Relaxed crystal structures

Ga2MoO6 (P63/mcm), relaxed in r2SCAN:
{"group": "P6_3/mcm", "cell": {"a": 4.781, "c": 9.156}, "sites": [["Ga", "4d", "1/3", "2/3", 0], ["Mo", "2a", 0, 0, 0.25], ["O", "12k", 0.3169, 0, 0.1182]]}

Ga2MoO6 (P63/mmc), relaxed in r2SCAN:
{"group": "P6_3/mmc", "cell": {"a": 6.504, "c": 12.947}, "sites": [["Ga", "2c", "1/3", "2/3", 0.25], ["Ga", "6h", 0.833, 0.666, 0.25], ["Mo", "4f", "1/3", "2/3", 0.5409], ["O", "2b", 0, 0, 0.25], ["O", "4f", "1/3", "2/3", 0.0949], ["O", "6h", 0.4973, 0.9946, 0.25], ["O", "12k", 0.1891, 0.3782, 0.5957]]}

Ga2MoO6 (P-31m), relaxed in r2SCAN:
{"group": "P-31m", "cell": {"a": 4.894, "c": 4.322}, "sites": [["Ga", "2c", "1/3", "2/3", 0], ["Mo", "1b", 0, 0, 0.5], ["O", "6k", 0.3236, 0, 0.2473]]}

Ga2MoO6 (Cmc21), relaxed in r2SCAN:
{"group": "Cmc2_1", "cell": {"a": 17.197, "b": 5.656, "c": 5.229}, "sites": [["Ga", "8b", 0.2017, 0.161, 0.28], ["Mo", "4a", 0, 0.26, 0.2924], ["O", "8b", 0.2305, 0.1236, 0.6211], ["O", "8b", 0.1057, 0.238, 0.1975], ["O", "4a", 0, 0.0744, 0.5537], ["O", "4a", 0, 0.5359, 0.4352]]}

Ga2MoO6 (C2), relaxed in r2SCAN:
{"group": "C2", "cell": {"a": 8.595, "b": 5.042, "c": 35.73, "beta": 90.86}, "sites": [["Ga", "4c", 0.0038, 0.0001, 0.0396], ["Ga", "4c", 0.6676, 0.0016, 0.023], ["Ga", "4c", 0.6755, 0.0018, 0.1023], ["Ga", "4c", 0.339, 0.0005, 0.0854], ["Ga", "4c", 0.3479, 0, 0.1654], ["Ga", "4c", 0.0105, 0.0009, 0.1469], ["Ga", "4c", 0.0209, 0.0116, 0.2242], ["Ga", "4c", 0.6789, 0.0039, 0.2141], ["Mo", "4c", 0.3487, 0.0194, 0.2783], ["Mo", "4c", 0.6984, 0.023, 0.3421], ["Mo", "4c", -0.0016, 0.0245, 0.4052], ["Mo", "4c", 0.3509, 0.0264, 0.4683], ["O", "2a", 0, 0.3045, 0], ["O", "4c", 0.1519, 0.8494, 0.0001], ["O", "4c", 0.6711, 0.6976, 0.0626], ["O", "4c", 0.8236, 0.1524, 0.0627], ["O", "4c", 0.5198, 0.1523, 0.0625], ["O", "4c", 0.3435, 0.3032, 0.1248], ["O", "4c", 0.4946, 0.8499, 0.1254], ["O", "4c", 0.1917, 0.8503, 0.1248], ["O", "4c", 0.0188, 0.7011, 0.1872], ["O", "4c", 0.1685, 0.1617, 0.1873], ["O", "4c", 0.8579, 0.1466, 0.1873], ["O", "4c", 0.3562, 0.3205, 0.249], ["O", "4c", 0.5209, 0.8479, 0.2471], ["O", "4c", 0.1991, 0.8321, 0.2486], ["O", "4c", 0.019, 0.5724, 0.3114], ["O", "4c", 0.2185, 0.1631, 0.3102], ["O", "4c", 0.8292, 0.1677, 0.311], ["O", "4c", 0.3495, 0.353, 0.3737], ["O", "4c", 0.5433, 0.7827, 0.375], ["O", "4c", 0.1568, 0.7824, 0.3723], ["O", "4c", 0.6751, 0.5609, 0.4368], ["O", "4c", 0.868, 0.1664, 0.4363], ["O", "4c", 0.4825, 0.1664, 0.4372], ["O", "2b", 0, 0.3533, 0.5], ["O", "4c", 0.1937, 0.7852, 0.5017]]}

Ga2MoO6 (Pbcn), relaxed in r2SCAN:
{"group": "Pbcn", "cell": {"a": 13.622, "b": 5.649, "c": 4.884}, "sites": [["Mo", "4c", 0, 0.1821, 0.25], ["Ga", "8d", 0.3178, 0.1738, 0.2541], ["O", "8d", 0.0848, 0.3683, 0.4213], ["O", "8d", 0.4245, 0.3834, 0.4294], ["O", "8d", 0.7599, 0.3997, 0.4127]]}

Ga2MoO6 (Pbcn), relaxed in r2SCAN:
{"group": "Pbcn", "cell": {"a": 4.576, "b": 17.291, "c": 4.784}, "sites": [["Mo", "4c", 0, 0.0607, 0.25], ["Ga", "4c", 0, 0.3781, 0.25], ["Ga", "4c", 0, 0.7413, 0.25], ["O", "8d", 0.2515, 0.1209, 0.4265], ["O", "8d", 0.2719, 0.4633, 0.4314], ["O", "8d", 0.2817, 0.799, 0.4437]]}

Ga2MoO6 (Pbcn), relaxed in r2SCAN:
{"group": "Pbcn", "cell": {"a": 14.036, "b": 5.383, "c": 5.276}, "sites": [["Mo", "4c", 0, 0.1845, 0.25], ["Ga", "8d", 0.3132, 0.1684, 0.4489], ["O", "8d", 0.0874, 0.3921, 0.3487], ["O", "8d", 0.4267, 0.3851, 0.4474], ["O", "8d", 0.7602, 0.3967, 0.8656]]}

Ga2MoO6 (Pbcn), relaxed in r2SCAN:
{"group": "Pbcn", "cell": {"a": 4.541, "b": 5.663, "c": 14.659}, "sites": [["Mo", "4c", 0, 0.1995, 0.25], ["Ga", "8d", -0.0107, 0.8336, 0.0718], ["O", "8d", 0.2661, 0.3827, 0.3058], ["O", "8d", 0.2795, 0.3865, 0.6496], ["O", "8d", 0.2684, 0.3945, 0.9715]]}

Ga2MoO6 (P2/c), relaxed in r2SCAN:
{"group": "P2/c", "cell": {"a": 29.462, "b": 5.095, "c": 5.446, "beta": 94.05}, "sites": [["Ga", "4g", 0.0249, 0.7502, 0.0329], ["Ga", "4g", 0.0962, 0.2564, 0.9529], ["Ga", "4g", 0.1452, 0.2355, 0.5148], ["Ga", "4g", 0.2143, 0.6935, 0.4063], ["Mo", "4g", 0.3179, 0.7643, 0.6951], ["Mo", "4g", 0.4394, 0.7379, 0.78], ["O", "2e", 0, 0.0531, 0.25], ["O", "4g", 0.0364, 0.5976, 0.3991], ["O", "4g", 0.0845, 0.0943, 0.5875], ["O", "4g", 0.1201, 0.5578, 0.7418], ["O", "4g", 0.1585, 0.1055, 0.8843], ["O", "4g", 0.2037, 0.616, 0.0734], ["O", "4g", 0.2586, 0.8623, 0.5802], ["O", "4g", 0.3035, 0.554, 0.9307], ["O", "4g", 0.3322, 0.0542, 0.8479], ["O", "4g", 0.3786, 0.6486, 0.6708], ["O", "4g", 0.4526, 0.4446, 0.931], ["O", "4g", 0.4264, 0.9422, 1.0188], ["O", "2f", 0.5, 0.8532, 0.75]]}

Ga2MoO6 (P2/c), relaxed in r2SCAN:
{"group": "P2/c", "cell": {"a": 29.625, "b": 5.117, "c": 5.324, "beta": 89.05}, "sites": [["Ga", "4g", 0.0255, 0.7487, 0.0215], ["Ga", "4g", 0.0957, 0.2549, 0.9068], ["Ga", "4g", 0.1464, 0.2391, 0.4558], ["Ga", "4g", 0.2109, 0.6974, 0.4869], ["Mo", "4g", 0.319, 0.7646, 0.2622], ["Mo", "4g", 0.4398, 0.7375, 0.2056], ["O", "2e", 0, 0.054, 0.25], ["O", "4g", 0.0363, 0.5989, 0.3799], ["O", "4g", 0.0851, 0.0948, 0.5487], ["O", "4g", 0.1197, 0.5498, 0.6765], ["O", "4g", 0.1598, 0.1172, 0.8294], ["O", "4g", 0.2025, 0.6303, 0.8337], ["O", "4g", 0.2594, 0.8529, 0.3597], ["O", "4g", 0.3058, 0.564, 1.0093], ["O", "4g", 0.3325, 0.0607, 0.1204], ["O", "4g", 0.3794, 0.6517, 0.3001], ["O", "4g", 0.4529, 0.4404, 0.0631], ["O", "4g", 0.4269, 0.9355, 0.9531], ["O", "2f", 0.5, 0.8528, 0.25]]}

Ga2MoO6 (Pbcn), relaxed in r2SCAN+rVV10:
{"group": "Pbcn", "cell": {"a": 13.572, "b": 5.619, "c": 4.881}, "sites": [["Mo", "4c", 0, 0.1829, 0.25], ["Ga", "8d", 0.3179, 0.1734, 0.2571], ["O", "8d", 0.085, 0.3705, 0.421], ["O", "8d", 0.4244, 0.3834, 0.4292], ["O", "8d", 0.7592, 0.4006, 0.4109]]}

Ga2MoO6 (P2/c), relaxed in r2SCAN+rVV10:
{"group": "P2/c", "cell": {"a": 29.251, "b": 5.056, "c": 5.41, "beta": 93.39}, "sites": [["Ga", "4g", 0.0253, 0.7502, 0.0324], ["Ga", "4g", 0.0969, 0.2554, 0.9468], ["Ga", "4g", 0.1467, 0.2375, 0.5084], ["Ga", "4g", 0.2164, 0.6975, 0.3964], ["Mo", "4g", 0.3181, 0.7656, 0.6974], ["Mo", "4g", 0.4394, 0.7371, 0.7811], ["O", "2e", 0, 0.0531, 0.25], ["O", "4g", 0.0368, 0.5975, 0.3963], ["O", "4g", 0.0852, 0.0946, 0.5835], ["O", "4g", 0.1213, 0.5568, 0.7341], ["O", "4g", 0.16, 0.1043, 0.8749], ["O", "4g", 0.2059, 0.6159, 0.063], ["O", "4g", 0.259, 0.8703, 0.5833], ["O", "4g", 0.3027, 0.5557, 0.9358], ["O", "4g", 0.3335, 0.0582, 0.8476], ["O", "4g", 0.3787, 0.6407, 0.6718], ["O", "4g", 0.4537, 0.44, 0.9281], ["O", "4g", 0.4255, 0.9377, 0.0247], ["O", "2f", 0.5, 0.8615, 0.75]]}

Ga2MoO6 (P21/c), relaxed in r2SCAN:
{"group": "P2_1/c", "cell": {"a": 7.12, "b": 11.564, "c": 5.032, "beta": 102.9}, "sites": [["Ga", "4e", 0.0875, 0.1736, 0.4429], ["Ga", "4e", 0.1574, 0.5745, 0.637], ["Mo", "4e", 0.488, 0.656, 0.2596], ["O", "4e", 0.0028, 0.0527, 0.2227], ["O", "4e", 0.0019, 0.1906, 0.755], ["O", "4e", 0.3203, 0.5775, 0.0212], ["O", "4e", 0.3474, 0.6856, 0.5277], ["O", "4e", 0.3482, 0.0523, 0.0851], ["O", "4e", 0.3534, 0.2046, 0.4926]]}

Al2MoO6 (P21/c), relaxed in r2SCAN:
{"group": "P2_1/c", "cell": {"a": 6.946, "b": 11.255, "c": 4.942, "beta": 102.9}, "sites": [["Al", "4e", 0.0819, 0.1786, 0.4331], ["Al", "4e", 0.1521, 0.5715, 0.6421], ["Mo", "4e", 0.4879, 0.6547, 0.2627], ["O", "4e", 0.0052, 0.0587, 0.2145], ["O", "4e", 0.0009, 0.189, 0.744], ["O", "4e", 0.3172, 0.5756, 0.0148], ["O", "4e", 0.3437, 0.684, 0.5347], ["O", "4e", 0.3434, 0.048, 0.0814], ["O", "4e", 0.3454, 0.2031, 0.4915]]}

Al2MoO6 (Pbcn), relaxed in r2SCAN:
{"group": "Pbcn", "cell": {"a": 13.304, "b": 5.482, "c": 4.779}, "sites": [["Mo", "4c", 0, 0.1864, 0.25], ["Al", "8d", 0.3151, 0.1569, 0.2535], ["O", "8d", 0.0887, 0.3769, 0.4263], ["O", "8d", 0.423, 0.3785, 0.4251], ["O", "8d", 0.7583, 0.3878, 0.4104]]}

Ga2MoO6 (P21/c), relaxed in r2SCAN+rVV10:
{"group": "P2_1/c", "cell": {"a": 7.103, "b": 11.497, "c": 5.011, "beta": 103.01}, "sites": [["Ga", "4e", 0.0879, 0.1723, 0.4474], ["Ga", "4e", 0.1579, 0.5747, 0.6353], ["Mo", "4e", 0.4882, 0.6557, 0.2594], ["O", "4e", 0.0018, 0.0515, 0.2254], ["O", "4e", 0.0017, 0.1913, 0.7588], ["O", "4e", 0.3203, 0.5757, 0.0216], ["O", "4e", 0.3472, 0.6865, 0.5278], ["O", "4e", 0.3466, 0.0524, 0.0808], ["O", "4e", 0.3539, 0.2034, 0.4955]]}
